Relaxed structures: Cs2PtHgBr6

One point defect at a time was put into Cs2PtHgBr6: Br vacancy (next to 1 Hg); Br vacancy (next to 1 Pt). The perfect cell has 30 atoms. Its lattice was held, and the atoms relaxed.

A neutral Br vacancy (next to 1 Hg) in Cs2PtHgBr6 (I4/mmm), 30-atom cell, relaxed in r2SCAN (VASP):
29
Lattice="0 7.9445 0 7.9445 0 0 3.9723 -3.9723 -16.7633" pbc="T T T"
Hg 3.972 3.972 -16.756
Br 6.188 -1.756 -16.649
Br 9.701 -1.756 -16.649
Pt 7.945 0 -16.62
Br 6.188 1.756 -16.649
Br 9.701 1.756 -16.649
Cs 3.972 0 -13.983
Cs 7.945 3.972 -13.983
Br 7.945 0 -13.648
Br 5.707 -2.237 -11.293
Br 10.182 -2.237 -11.293
Br 5.707 2.237 -11.293
Br 10.182 2.237 -11.293
Pt 3.972 3.972 -11.249
Hg 7.945 0 -11.12
Br 7.945 0 -8.584
Cs 3.972 0 -8.438
Cs 7.945 3.972 -8.438
Br 3.972 3.972 -8.045
Pt 7.945 0 -5.58
Br 1.748 1.748 -5.65
Br 6.196 1.748 -5.65
Br 1.748 6.196 -5.65
Br 6.196 6.196 -5.65
Hg 3.972 3.972 -5.533
Br 3.972 3.972 -3.024
Br 7.945 0 -2.777
Cs 3.972 0 -2.715
Cs 7.945 3.972 -2.715

A neutral Br vacancy (next to 1 Hg) in Cs2PtHgBr6 (I4/mmm), 30-atom cell, relaxed in PBEsol (VASP):
29
Lattice="0 7.8228 0 7.8228 0 0 3.9114 -3.9114 -16.2947" pbc="T T T"
Br 6.068 -1.755 -16.207
Br 9.578 -1.755 -16.207
Pt 7.823 0 -16.189
Br 6.068 1.755 -16.207
Br 9.578 1.755 -16.207
Cs 3.911 0 -13.566
Cs 7.823 3.911 -13.566
Br 7.823 0 -13.438
Br 5.641 -2.182 -10.955
Br 10.005 -2.182 -10.955
Br 5.641 2.182 -10.955
Br 10.005 2.182 -10.955
Pt 3.911 3.911 -10.859
Hg 7.823 0 -10.802
Cs 3.911 0 -8.22
Cs 7.823 3.911 -8.22
Br 7.823 0 -8.136
Br 3.911 3.911 -7.917
Pt 7.823 0 -5.459
Br 1.753 1.753 -5.487
Br 6.07 1.753 -5.487
Br 1.753 6.07 -5.487
Br 6.07 6.07 -5.487
Hg 3.911 3.911 -5.339
Br 7.823 0 -2.846
Cs 3.911 0 -2.664
Br 3.911 3.911 -2.746
Cs 7.823 3.911 -2.664
Hg 7.823 0 -0.015

A neutral Br vacancy (next to 1 Pt) in Cs2PtHgBr6 (I4/mmm), 30-atom cell, spin-polarized, relaxed in r2SCAN (VASP):
{"group": "Fmm2", "cell": {"a": 11.235, "b": 33.527, "c": 11.235}, "sites": [["Br", "4a", 0, 0, 0.2616], ["Br", "8c", 0, 0.0739, 0.5162], ["Br", "8c", 0, 0.0905, 0.9929], ["Br", "8c", 0, 0.166, 0.2213], ["Br", "8c", 0, 0.1668, 0.772], ["Br", "8c", 0, 0.2417, 0.9979], ["Br", "8d", 0.2203, 0, 0.5138], ["Br", "16e", 0.2245, 0.1664, 0.9971], ["Cs", "8b", 0.25, 0.25, 0.2475], ["Cs", "16e", 0.2393, 0.0847, 0.2538], ["Hg", "4a", 0, 0, 0.9998], ["Hg", "8c", 0, 0.1675, 0.4978], ["Pt", "4a", 0, 0, 0.5028], ["Pt", "8c", 0, 0.1662, 0.9962]]}

A neutral Br vacancy (next to 1 Pt) in Cs2PtHgBr6 (I4/mmm), 30-atom cell, spin-polarized, relaxed in PBEsol (VASP):
{"group": "Fmm2", "cell": {"a": 11.063, "b": 32.589, "c": 11.063}, "sites": [["Br", "4a", 0, 0, 0.2659], ["Br", "8c", 0, 0.0756, 0.5231], ["Br", "8c", 0, 0.087, 0.9864], ["Br", "8c", 0, 0.1653, 0.2202], ["Br", "8c", 0, 0.1669, 0.7671], ["Br", "8c", 0, 0.2434, 0.996], ["Br", "8d", 0.2227, 0, 0.5207], ["Br", "16e", 0.2265, 0.166, 0.9945], ["Cs", "8b", 0.25, 0.25, 0.245], ["Cs", "16e", 0.2401, 0.0847, 0.2532], ["Hg", "4a", 0, 0, 0.0176], ["Hg", "8c", 0, 0.1675, 0.4945], ["Pt", "4a", 0, 0, 0.5114], ["Pt", "8c", 0, 0.1656, 0.9931]]}
